Relaxed surfaces of Ba2ZnSe3 (Pnma)

Miller indices refer to the conventional cell with roughly a = 9.1 Å, b = 4.4 Å, c = 17.6 Å. A slab's termination, or an adsorbate's site, needn't be the most stable one. Unless it was free, the lattice is the bulk crystal's, which may come from another functional.

A (211) slab (32 Ba, 48 Se and 16 Zn atoms), relaxed in r2SCAN+rVV10:
96
Lattice="12.6657 0 0 3.06 17.9287 0 0 0 27.8194" pbc="T T F"
Se 12.221 3.296 7.732
Se 7.701 14.706 8.554
Ba 6.732 2.958 8.671
Zn 1.427 4.314 8.699
Zn 13.677 13.423 8.707
Se 3.745 3.655 8.773
Ba 8.494 11.392 8.801
Ba 4.444 14.657 8.766
Se 14.017 15.779 8.757
Se 11.457 12.529 8.917
Ba 10.812 15.661 8.927
Se 6.008 9.55 8.964
Se 2.77 11.99 9.246
Zn 7.323 16.936 9.284
Se 7.383 5.813 9.439
Ba 10.678 5.52 9.465
Se 13.726 6.604 9.517
Ba 4.277 6.791 9.713
Ba 11.868 1.036 9.823
Se 10.003 8.794 9.782
Ba 13.189 9.769 9.92
Se 5.131 17.593 9.913
Zn 7.649 8.152 10.047
Se 6.078 0.206 10.209
Se 9.241 2.617 10.845
Zn 10.827 12.69 11.412
Ba 3.608 2.085 11.637
Ba 5.279 10.945 11.726
Ba 14.195 14.073 11.922
Se 4.767 14.202 11.925
Se 13.142 2.987 12.035
Se 8.46 12.006 11.981
Se 11.07 15.067 12.023
Se 2.903 8.872 12.092
Ba 7.833 15.232 12.128
Zn 4.493 16.655 12.182
Zn 10.815 3.433 12.631
Ba 7.462 4.918 12.603
Se 4.209 5.18 12.6
Se 12.421 11.348 12.637
Se 10.526 5.892 12.718
Ba 1.116 6.134 12.798
Se 6.842 8.185 12.761
Ba 8.577 0.25 12.93
Se 14.818 17.136 12.916
Ba 10.03 9.16 12.994
Zn 4.516 7.511 13.322
Se 6.103 17.532 13.796
Se 6.137 2.072 14.024
Zn 7.723 12.094 14.497
Ba 2.21 10.444 14.825
Ba 0.603 1.426 14.89
Se 10.087 2.469 14.904
Ba 11.124 13.47 15.022
Se 5.398 11.419 15.059
Se 14.379 13.713 15.102
Se 12.484 8.256 15.182
Se 8.031 14.424 15.22
Ba 4.777 14.686 15.217
Zn 14.091 16.171 15.188
Zn 7.746 2.95 15.638
Ba 4.407 4.373 15.692
Se 9.337 10.733 15.728
Se 1.169 4.538 15.797
Se 3.779 7.599 15.839
Se 11.763 16.617 15.784
Se 7.473 5.402 15.894
Ba 10.711 5.532 15.897
Ba 6.961 8.659 16.093
Ba 8.631 17.52 16.183
Zn 1.413 6.914 16.407
Se 2.999 16.987 16.975
Se 3.102 1.47 17.61
Zn 4.591 11.452 17.773
Se 7.109 2.011 17.906
Ba 11.716 9.835 17.9
Ba 9.977 0.64 17.996
Se 2.237 10.81 18.037
Ba 7.962 12.814 18.106
Se 11.18 13 18.302
Se 4.856 13.791 18.38
Ba 14.227 14.084 18.354
Zn 4.917 2.668 18.535
Se 9.47 7.614 18.573
Ba 1.428 3.944 18.893
Se 13.449 7.075 18.903
Se 6.232 10.055 18.855
Ba 3.745 8.213 19.018
Se 8.495 15.95 19.046
Se 10.889 3.826 19.062
Ba 7.796 4.948 19.054
Zn 11.229 6.181 19.112
Zn 10.813 15.291 19.121
Ba 5.508 16.646 19.148
Se 4.539 4.898 19.265
Se 12.684 16.309 20.087

A (213) slab (48 Ba, 72 Se and 24 Zn atoms), relaxed in r2SCAN+rVV10 with the first 56 atoms held:
144
Lattice="12.6657 0 0 -3.4858 20.0389 0 0 0 36.9129" pbc="T T F"
Se -1.74 18.621 15.099
Zn 1.184 6.641 15.341
Se 4.592 19.34 15.485
Ba 1.335 19.61 15.531
Ba 10.479 7.925 15.808
Se 7.221 8.196 15.854
Zn 1.45 0.856 15.998
Se 0.889 8.914 16.24
Se 9.233 4.848 16.261
Ba 4.146 9.102 16.441
Se 5.96 11.919 16.471
Ba 3.715 4.056 16.73
Ba 8.312 14.073 16.736
Se 11.731 1.023 16.946
Se 9.902 11.082 16.872
Zn 1.237 15.837 16.87
Se 0.509 4.975 17.18
Zn 7.517 10.199 17.256
Se -1.148 14.954 17.254
Ba 8.525 1.941 17.396
Ba 0.442 11.964 17.39
Se 2.794 14.117 17.655
Ba 4.608 16.934 17.685
Se 3.007 1.15 17.865
Se 7.865 17.122 17.886
Zn 10.79 5.141 18.128
Se 1.533 17.84 18.272
Ba -1.725 18.111 18.318
Ba 7.419 6.426 18.595
Se 4.161 6.697 18.64
Zn 7.57 19.396 18.785
Se 6.173 3.348 19.048
Se 10.494 7.415 19.027
Ba 1.086 7.602 19.228
Se 2.9 10.42 19.258
Ba 0.655 2.557 19.517
Ba 5.252 12.573 19.522
Se 6.842 9.583 19.659
Zn -1.823 14.338 19.657
Se 5.185 19.562 19.733
Se 10.114 3.475 19.967
Zn 4.457 8.7 20.042
Se 8.458 13.455 20.041
Ba 5.465 0.442 20.183
Ba 10.048 10.464 20.177
Se -0.266 12.618 20.441
Ba 1.548 15.435 20.472
Se 4.805 15.623 20.673
Se 9.127 19.689 20.652
Zn 7.73 3.642 20.915
Se -1.527 16.341 21.059
Ba 7.881 16.612 21.105
Ba 4.359 4.927 21.382
Se 1.102 5.197 21.427
Zn 4.51 17.896 21.572
Se 7.434 5.916 21.814
Se 5.863 9.184 8.028
Ba 5.404 6.514 9.427
Zn 6.915 9.666 10.022
Ba 3.859 11.022 10.065
Se 0.707 11.273 10.159
Se 7.197 11.927 10.64
Se 2.822 7.764 10.671
Se -0.523 15.101 10.867
Ba 10.473 12.264 11.001
Zn 1.167 13.401 11.076
Se 3.491 14.09 11.312
Ba 1.973 16.895 11.283
Se 5.263 3.892 11.488
Se 4.926 17.962 11.738
Se 6.751 7.955 11.836
Ba 6.656 14.934 11.834
Se 8.891 17.301 11.85
Zn 7.147 18.849 11.759
Ba 2.273 5.053 12.099
Ba -2.019 19.93 12.226
Se 1.179 19.991 12.215
Se 10.997 1.044 12.52
Zn 4.331 8.175 12.53
Ba 7.698 0.966 12.65
Ba 0.814 9.476 12.878
Zn 4.513 2.266 13.127
Se 10.281 9.759 13.065
Se 3.957 10.411 13.364
Se -0.314 6.273 13.467
Ba 7.261 10.67 13.664
Se 9.04 13.505 13.707
Ba 6.751 5.602 13.976
Ba -1.196 15.496 13.956
Zn 4.314 17.303 14.131
Se 2.126 2.467 14.151
Se 0.249 12.563 14.17
Se 3.649 6.488 14.514
Zn -2.033 11.689 14.496
Ba 3.428 13.411 14.544
Se 1.945 16.482 14.494
Ba 11.712 3.446 14.715
Se 5.878 15.605 14.861
Se 6.095 2.589 15.039
Ba 7.672 18.423 14.975
Se 3.085 1.909 21.874
Ba 10.688 6.114 21.938
Se -0.184 8.932 22.052
Ba 10.134 1.052 22.198
Se 3.749 8.055 22.419
Ba 2.266 11.126 22.369
Zn 7.727 12.848 22.417
Se 2.045 18.049 22.399
Se 5.445 11.974 22.743
Se 7.054 2.031 22.762
Zn 1.38 7.234 22.782
Ba -1.057 18.934 22.937
Ba 6.89 9.041 22.957
Se 9.32 11.032 23.206
Ba -1.567 13.867 23.248
Se 6.008 18.264 23.445
Se 1.737 14.126 23.548
Zn 4.667 2.232 23.786
Se 8.079 14.778 23.848
Ba 4.88 15.061 24.035
Ba 1.482 3.532 24.263
Se 10.849 3.454 24.393
Zn 1.363 16.362 24.383
Se 4.515 4.546 24.698
Ba 7.713 4.607 24.687
Ba 3.421 19.484 24.814
Se 9.469 7.236 25.063
Ba -0.962 9.603 25.079
Se -1.057 16.582 25.076
Zn 11.212 5.688 25.154
Se 0.768 6.575 25.175
Se 3.917 0.606 25.425
Ba 3.721 7.642 25.63
Se 2.203 10.447 25.601
Zn 4.527 11.136 25.837
Ba 7.887 12.272 25.912
Se 6.217 9.436 26.046
Se 2.872 16.773 26.242
Se -1.503 12.61 26.273
Se 4.987 13.263 26.754
Ba 1.835 13.515 26.848
Zn -1.221 14.871 26.891
Ba 0.29 18.023 27.486
Se -0.169 15.353 28.884

A (011) slab (24 Ba, 36 Se and 12 Zn atoms), relaxed in r2SCAN+rVV10:
72
Lattice="9.1053 0 0 0 18.188 0 0 0 28.9369" pbc="T T F"
Ba 0.61 5.147 8.157
Ba 3.942 14.241 8.157
Se 8.901 8.152 8.736
Se 4.757 17.246 8.736
Se 1.188 2.053 9.079
Se 3.365 11.147 9.079
Ba 6.874 1.412 9.45
Ba 6.784 10.506 9.45
Se 7.301 4.62 10.003
Se 6.357 13.714 10.003
Zn 3.021 3.088 10.154
Se 2.866 5.448 10.237
Zn 1.532 12.182 10.154
Se 1.686 14.542 10.237
Zn 7.613 7.039 10.458
Zn 6.045 16.133 10.458
Ba 2.256 8.635 10.848
Ba 2.297 17.729 10.848
Se 5.596 8.211 11.098
Se 8.062 17.305 11.098
Se 4.497 1.994 11.723
Se 0.056 11.088 11.723
Ba 0.541 3.949 12.237
Ba 4.012 13.043 12.237
Ba 5.256 5.243 12.453
Ba 8.402 14.337 12.453
Se 8.947 7.047 12.949
Se 4.711 16.141 12.949
Se 1.12 0.975 13.578
Se 3.432 10.069 13.578
Ba 6.798 0.425 13.736
Ba 6.86 9.519 13.736
Zn 3.261 2.048 14.019
Zn 1.291 11.142 14.019
Se 7.347 3.601 14.429
Se 6.311 12.695 14.429
Se 2.794 4.428 14.508
Se 1.758 13.522 14.508
Zn 7.814 5.981 14.918
Zn 5.844 15.075 14.918
Ba 2.245 7.604 15.201
Ba 2.308 16.698 15.201
Se 5.673 7.053 15.359
Se 7.985 16.147 15.359
Se 4.395 0.982 15.988
Se 0.158 10.076 15.988
Ba 0.704 2.785 16.484
Ba 3.849 11.879 16.484
Ba 5.093 4.08 16.7
Ba 8.565 13.174 16.7
Se 9.05 6.034 17.213
Se 4.608 15.128 17.213
Se 3.509 8.911 17.839
Se 1.043 18.005 17.839
Ba 6.849 8.487 18.089
Ba 6.809 17.581 18.089
Zn 3.06 0.989 18.479
Zn 1.493 10.083 18.479
Se 7.419 2.581 18.7
Se 6.239 11.675 18.7
Zn 7.573 4.94 18.783
Zn 6.085 14.034 18.783
Se 2.749 3.408 18.934
Se 1.804 12.502 18.934
Ba 2.321 6.617 19.487
Ba 2.232 15.711 19.487
Se 5.741 5.976 19.858
Se 7.917 15.07 19.858
Se 0.205 8.971 20.201
Se 4.348 18.065 20.201
Ba 5.163 2.882 20.78
Ba 8.495 11.976 20.78
